Relaxed structures from a DFT study of the etch step (*Si)3Si• + SF4(g) → (*Si)3SiF + SF3(g) (the dangling bond taking F from SF4) on Si(111), with one H on each top Si atom

They can include metastable forms, forms that only their symmetry keeps from distorting, and reference structures, such as a clean host or a free molecule. Many lattices were held, and may come from another functional. Learned potentials proposed many of the starting structures, and made any amorphous part.

A slab (4 F, 17 H, 1 S and 54 Si atoms, net moment 1 μB), relaxed in r2SCAN+rVV10 with the first 27 atoms held:
76
Lattice="11.531 0 0 -5.7655 9.9861 0 0 0 27.5" pbc="T T F"
H 1.922 1.11 6
H 5.765 1.11 6
H 9.609 1.11 6
H 0 4.438 6
H 3.844 4.438 6
H 7.687 4.438 6
H -1.922 7.767 6
H 1.922 7.767 6
H 5.766 7.767 6
Si 1.922 1.11 7.496
Si 5.765 1.11 7.496
Si 9.609 1.11 7.496
Si 0 4.438 7.496
Si 3.844 4.438 7.496
Si 7.687 4.438 7.496
Si -1.922 7.767 7.496
Si 1.922 7.767 7.496
Si 5.766 7.767 7.496
Si 0 0 8.28
Si 3.844 0 8.28
Si 7.687 0 8.28
Si -1.922 3.329 8.28
Si 1.922 3.329 8.28
Si 5.766 3.329 8.28
Si -3.844 6.657 8.28
Si 0 6.657 8.28
Si 3.844 6.657 8.28
Si 0 0 10.626
Si 7.689 0.002 10.629
Si 1.921 3.328 10.63
Si 5.769 3.329 10.632
Si 9.607 3.328 10.627
Si -3.842 6.661 10.625
Si 0.001 6.658 10.623
Si 3.844 6.657 10.632
Si -1.918 9.982 10.625
Si -0.001 2.218 11.412
Si 3.847 2.216 11.407
Si 7.689 2.219 11.425
Si -1.921 5.549 11.399
Si 1.921 5.547 11.417
Si 5.769 5.55 11.418
Si -3.842 8.879 11.411
Si 0.005 8.874 11.409
Si 3.845 8.877 11.415
Si -1.927 5.551 13.739
Si -0.006 2.22 13.76
Si 3.851 2.189 13.761
Si 7.688 2.22 13.78
Si 1.89 5.558 13.777
Si 5.796 5.564 13.78
Si -3.836 8.879 13.759
Si 0.005 8.872 13.754
Si 3.845 8.876 13.765
Si 3.842 4.438 14.396
Si 1.914 1.111 14.526
Si 5.777 1.093 14.539
Si 9.611 1.106 14.531
Si -0.026 4.433 14.529
Si 7.707 4.437 14.543
Si -1.916 7.764 14.518
Si 1.925 7.774 14.539
Si 5.772 7.785 14.535
H 5.765 1.046 16.029
H 1.921 1.113 16.021
H 9.621 1.103 16.025
H -0.076 4.434 16.017
H 7.759 4.473 16.031
H -1.915 7.757 16.012
H 1.917 7.781 16.031
H 5.794 7.808 16.026
F 5.372 3.603 16.791
S 3.81 4.235 16.852
F 2.302 4.947 17.001
F 4.456 5.686 17.023
F 3.833 4.023 18.467

A slab (4 F, 17 H, 1 S and 54 Si atoms, net moment 1 μB), relaxed in r2SCAN+rVV10 with the first 27 atoms held:
76
Lattice="11.531 0 0 -5.7655 9.9861 0 0 0 27.5" pbc="T T F"
H 1.922 1.11 6
H 5.765 1.11 6
H 9.609 1.11 6
H 0 4.438 6
H 3.844 4.438 6
H 7.687 4.438 6
H -1.922 7.767 6
H 1.922 7.767 6
H 5.766 7.767 6
Si 1.922 1.11 7.496
Si 5.765 1.11 7.496
Si 9.609 1.11 7.496
Si 0 4.438 7.496
Si 3.844 4.438 7.496
Si 7.687 4.438 7.496
Si -1.922 7.767 7.496
Si 1.922 7.767 7.496
Si 5.766 7.767 7.496
Si 0 0 8.28
Si 3.844 0 8.28
Si 7.687 0 8.28
Si -1.922 3.329 8.28
Si 1.922 3.329 8.28
Si 5.766 3.329 8.28
Si -3.844 6.657 8.28
Si 0 6.657 8.28
Si 3.844 6.657 8.28
Si 0.001 0 10.627
Si 3.844 0.001 10.629
Si 7.688 0 10.628
Si -1.922 3.328 10.629
Si 1.921 3.327 10.628
Si 5.768 3.327 10.629
Si -3.84 6.657 10.626
Si -0.003 6.658 10.627
Si 3.844 6.659 10.627
Si 0 2.218 11.416
Si 3.845 2.222 11.416
Si 7.689 2.218 11.419
Si -1.922 5.545 11.417
Si 1.922 5.548 11.404
Si 5.767 5.548 11.405
Si -3.843 8.876 11.411
Si 0.001 8.876 11.412
Si 3.845 8.877 11.413
Si 0.001 2.217 13.767
Si 3.845 2.212 13.772
Si 7.689 2.218 13.77
Si -1.92 5.543 13.768
Si 1.911 5.552 13.753
Si 5.781 5.554 13.754
Si -3.84 8.873 13.759
Si 0.001 8.874 13.76
Si 3.845 8.876 13.763
Si 1.92 1.102 14.527
Si 5.771 1.102 14.529
Si 9.611 1.107 14.529
Si 0.002 4.433 14.532
Si 7.691 4.436 14.535
Si 3.846 4.45 14.48
Si -1.919 7.764 14.524
Si 1.924 7.768 14.525
Si 5.768 7.769 14.524
H 1.919 1.084 16.02
H 5.77 1.082 16.022
H 9.613 1.104 16.024
H 0.009 4.439 16.026
H 7.684 4.443 16.028
H -1.919 7.77 16.019
H 1.92 7.763 16.019
H 5.773 7.765 16.018
F 3.847 4.492 16.107
F 2.234 2.834 18.141
F 5.562 2.89 18.117
S 3.902 2.716 18.307
F 3.882 4.162 18.928
